Relaxed surfaces of Y7CaAsSi3O20 (P1)

Miller indices refer to the conventional cell with roughly a = 8.0 Å, b = 8.0 Å, c = 10.5 Å, alpha = 118.8°, beta = 118.7°, gamma = 50.0°. A slab's termination, or an adsorbate's site, needn't be the most stable one. Unless it was free, the lattice is the bulk crystal's, which may come from another functional.

A (11-1) slab (2 As, 2 Ca, 40 O, 6 Si and 14 Y atoms), relaxed in r2SCAN with the first 30 atoms held:
64
Lattice="6.7859 0 0 -3.3842 9.0642 0 0 0 29.9017" pbc="T T F"
O 2.901 2.983 12.16
Y 5.109 3.719 12.334
O 4.883 0.852 12.518
Si 0.677 6.654 12.735
Y 2.642 0.823 12.775
O 0.081 5.147 12.837
O -2.817 8.905 12.866
O -0.439 7.692 13.342
O -0.006 2.458 13.362
As 6.228 0.888 13.543
Y -2.486 6.686 13.547
O 2 6.716 13.725
Ca 1.819 3.955 13.944
O 4.198 4.541 14.148
O 2.436 1.762 14.793
O 5.857 0.454 15.109
O 4.071 6.86 15.726
Y 1.785 7.382 15.985
O 2.004 4.875 16.19
Si 2.844 1.365 16.301
Y 4.263 4.613 16.346
O 0.051 8.909 16.436
O -0.413 3.704 16.514
O 3.931 2.418 16.918
O 0.053 6.28 16.988
Si 0.657 4.768 17.121
Y 6.038 1.546 17.181
O 1.539 1.33 17.309
Y -1.692 7.749 17.412
O 2.813 8.371 17.692
O -0.193 3.943 8.139
O 0.347 8.017 8.623
O 0.196 1.369 9.048
Y -1.746 8.623 9.028
O -1.76 6.328 9.112
Si -0.543 2.846 9.254
Y 0.371 5.816 9.263
O 2.574 5.134 9.487
O 4.692 2.492 9.725
O 3.249 7.738 10.026
Y 4.864 0.023 10.092
Y 2.388 2.953 10.145
Si 3.709 6.158 10.053
O 2.652 0.7 10.537
O 0.168 3.554 10.584
O 0.899 7.069 11.178
O 4.206 5.65 11.516
O 4.398 5.777 18.284
O 0.998 4.338 18.639
O -0.538 1.507 19.371
Y 1.761 2.304 19.581
O -1.755 8.656 19.612
O 3.493 3.724 19.788
Si 4.055 5.25 19.79
Y 2.726 8.414 19.837
O 2.909 6.246 20.397
Y 0.806 5.289 20.606
O 0.656 7.653 20.55
O -1.368 5.173 20.67
O 3.408 1.159 20.822
Ca 5.274 2.805 20.923
As -0.663 8.664 20.984
O 0.74 3.273 21.192
O -1.526 8.311 22.313

A (11-2) slab (2 As, 2 Ca, 40 O, 6 Si and 14 Y atoms), relaxed in r2SCAN with the first 24 atoms held:
64
Lattice="6.7859 0 0 -0.0184 12.6324 0 0 0 25.0715" pbc="T T F"
Y 0.843 5.055 10.543
O 5.37 5.36 10.563
Y 2.624 11.425 10.579
O 2.901 0.922 11.293
Si 4.023 4.745 11.27
O 0.651 7.26 11.302
As 6.209 11.044 11.25
Y 5.151 7.544 11.811
Y 5.109 1.431 11.853
O 3.419 6.068 12.015
O 6.762 12.442 11.988
O 4.39 3.537 12.285
O 5.839 9.801 12.296
O 1.046 4.841 12.827
O 2.417 11.059 12.775
O 3.417 8.548 13.046
O 0.081 2.324 13.076
Y 1.674 7.039 13.195
Ca 1.819 0.715 13.315
O 4.198 1.083 13.815
Si 0.677 3.625 13.844
O 6.179 7.394 13.778
Si 2.826 9.879 13.795
Y 4.3 3.192 14.532
O 6.357 1.186 7.744
O 5.318 3.759 7.905
O 4.692 10.125 7.98
O 3.394 7.627 8.187
Y 4.906 12.259 8.222
Ca 5.149 5.908 8.297
Si 6.004 2.516 8.62
O 2.903 0.007 8.695
O 0.606 6.228 8.764
Si 4.18 8.867 8.864
Y 1.108 8.152 9.339
Y 2.607 2.032 9.478
O 0.519 2.932 9.582
O 4.878 1.855 9.684
O 5.495 8.255 9.671
O 3.071 9.342 10.016
O 0.549 10.538 10.112
O 2.926 4.208 10.213
O 4.86 11.686 10.48
O 1.499 9.256 14.582
Y 5.982 9.575 14.591
O 2.008 3.097 14.666
O 3.898 10.374 14.939
O 6.35 4.14 14.953
O 1.516 6.419 15.504
O 2.041 0.122 15.574
Y 6.024 6.305 15.579
O 6.349 11.596 15.595
Y 4.283 12.622 15.612
O 3.989 5.305 15.782
O 3.943 1.998 16.417
O 6.35 8.307 16.412
Si 0.834 12.096 16.532
Y 1.865 2.277 16.737
As 2.605 5.753 16.664
Y 1.598 8.802 16.767
O 1.46 10.823 17.312
O 0.433 0.768 17.395
O 1.895 4.456 17.427
O 2.908 7.116 17.597

A (01-1) slab (2 As, 2 Ca, 40 O, 6 Si and 14 Y atoms), relaxed in r2SCAN with the first 24 atoms held:
64
Lattice="8.0115 0 0 0.1112 9.6747 0 0 0 26.326" pbc="T T F"
O 1.99 3.475 10.999
Y 6.8 0.932 11.378
Y 2.767 5.574 11.36
O 4.628 4.463 11.676
O 7.569 6.325 12.045
As 3.855 8.604 11.958
Y 3.688 2.5 12.158
O 5.48 8.863 12.222
O 2.844 0.314 12.265
Y 6.549 4.397 12.748
O 3.195 7.334 12.827
O 5.697 2.234 13.008
O 7.723 0.355 13.318
O 2.236 4.856 13.501
Y 7.067 7.885 13.652
O 2.475 2.288 14.089
O 0.051 3.406 14.174
Y 1.725 0.134 14.263
O 5.966 5.993 14.303
Si 1.64 3.66 14.423
Y 6.62 1.749 14.903
O 0.813 7.887 14.875
Ca 2.695 6.576 15.082
O 3.563 8.836 15.298
O 2.462 7.644 7.752
O 5.047 2.52 8.104
Y 1.93 5.584 8.134
O 3.322 0.401 8.596
Y 4.601 7.807 8.605
O 0.694 3.844 8.678
O 5.901 9.57 8.803
Si 4.742 1.171 8.882
O 3.724 5.566 9.155
Y 1.626 9.133 9.214
Ca 5.568 4.201 9.433
O 6.414 6.612 9.561
O 1.095 6.457 9.942
O 0.638 1.393 9.968
Si 0.707 3.027 10.063
O 3.419 8.059 10.427
O 4.8 1.576 10.512
Si 7.66 6.985 10.534
O 7.943 8.577 10.756
O 7.324 3.334 10.924
O 6.243 8.882 15.538
O 5.771 3.757 15.82
Si 5.878 5.39 15.822
O 1.976 4.088 15.98
O 0.472 0.856 16.117
O 4.846 1.242 16.342
Si 4.795 9.279 16.269
O 4.41 5.77 16.468
O 7.085 5.932 16.819
Y 7.948 8.139 16.873
Y 3.838 3.19 16.954
O 1.681 6.854 17.465
Y 0.908 4.739 17.721
O 4.78 8.472 17.685
As 0.846 1.328 17.754
O 2.478 1.658 17.834
O 7.992 2.737 18.101
Y 3.628 6.701 18.229
O 2.956 4.612 18.524
O 0.457 9.603 18.537

A (112) slab (4 As, 4 Ca, 80 O, 12 Si and 28 Y atoms), relaxed in r2SCAN with the first 57 atoms held:
128
Lattice="6.7859 0 0 0.0901 22.0036 0 0 0 27.3709" pbc="T T F"
O 0.511 1.184 11.44
O 4.466 9.981 11.484
O 5.892 20.969 11.595
O 4.198 5.617 11.684
O 6.233 16.587 11.703
O 2.004 7.682 11.823
O 1.553 18.547 11.964
Y 5.109 3.664 12.073
Y 4.263 7.775 12.115
Si 0.657 8.564 12.14
Y 6.098 18.791 12.052
Ca 1.819 5.286 12.209
Si 4.098 11.37 12.248
Y 1.728 16.173 12.245
As 2.898 19.554 12.163
Si 6.21 0.345 12.324
Y 2.618 1.243 12.349
Y 5.205 14.7 12.277
Y 0.934 12.168 12.402
O 5.42 12.348 12.413
O 4.905 1.318 12.588
O 0.705 14.329 12.727
O 2.901 3.327 12.751
O 1.024 9.949 12.897
O 2.527 20.98 12.941
O 6.373 7.731 13.038
O 4.023 18.656 13.028
O 6.78 4.379 13.535
O 3.473 15.426 13.579
O 3.501 11.127 13.739
O 0.015 0.13 13.836
O 6.401 18.845 14.318
O 3.931 7.832 14.382
O 1.101 16.629 14.427
O 2.436 5.614 14.538
O 2.777 1.232 14.645
O 0.833 12.265 14.627
O 5.424 14.33 14.766
O 4.883 3.192 14.907
Y 2.642 3.435 14.994
Y 1.744 10.312 15.016
As 6.228 4.198 15.105
Y 0.897 14.423 15.057
Si 4.077 15.212 15.082
Y 5.058 0.817 15.188
Ca 5.239 11.934 15.152
Si 0.732 18.018 15.191
Y 1.839 21.348 15.22
Si 2.844 6.993 15.267
Y 6.038 7.891 15.291
Y 4.354 18.816 15.344
O 2.054 18.996 15.356
O 1.539 7.967 15.531
O 6.321 9.975 15.693
O 4.125 20.977 15.67
O 4.444 16.597 15.839
O 5.857 5.625 15.884
O 0.47 12.787 7.819
O 3.03 1.869 7.981
O 6.527 6.09 8.632
O 4.068 16.659 8.551
O 0.734 3.464 8.708
O 0.95 20.979 8.815
O 5.509 1.062 8.924
O 2.781 9.876 8.862
O 4.821 11.858 8.871
O 2.731 14.268 8.858
Y 1.118 1.336 9.043
Y 2.47 12.166 9.082
As 6.243 12.771 9.132
Si 4.089 1.828 9.183
Si 0.678 4.917 9.328
Y 1.61 19.113 9.313
Y 4.89 9.623 9.42
Si 2.968 15.772 9.351
Ca 5.489 20.92 9.387
Y 4.52 5.475 9.522
O 2.172 5.675 9.489
Y 1.854 7.911 9.478
Y 6.007 16.517 9.506
O 1.537 16.65 9.459
O 4.063 7.679 9.822
O 6.337 18.678 9.789
O 4.423 3.292 9.926
O 5.885 14.24 9.903
O 0.422 11.842 10.206
O 3.163 0.963 10.28
O 0.066 8.761 10.603
O 3.43 19.706 10.565
O 6.78 4.807 10.844
O 3.514 15.71 10.929
O 2.965 12.143 11.338
O 0.59 3.387 16.029
O 2.995 14.387 15.989
O 6.819 21.871 16.467
O 3.389 10.628 16.565
O 0.126 17.809 16.698
O 3.399 6.805 16.828
O 3.158 3.745 17.118
O 0.376 14.665 17.118
O 4.376 1.353 17.409
O 6.198 7.859 17.557
O 5.964 12.3 17.595
O 4.206 18.906 17.566
O 2.046 20.957 17.799
Y 1.518 7.421 17.908
Y 6.058 10.181 17.88
Y 4.974 16.796 17.925
Ca 1.95 18.529 17.908
Y 4.361 21.104 17.904
Y 5.303 5.765 18.002
Si 0.611 21.791 18.032
Si 4.083 2.794 18.145
As 2.953 10.68 18.224
Si 6.283 13.805 18.244
O 1.491 9.713 18.31
Y 2.428 14.47 18.315
Y 1.179 3.318 18.41
O 5.489 3.648 18.361
O 0.781 1.274 18.547
O 4.87 14.616 18.451
O 2.903 16.577 18.503
O 0.646 5.627 18.584
O 2.716 12.207 18.746
O 6.305 20.928 18.853
O 4.154 9.777 18.99
O 3.102 2.821 19.417
O 0.559 13.866 19.444
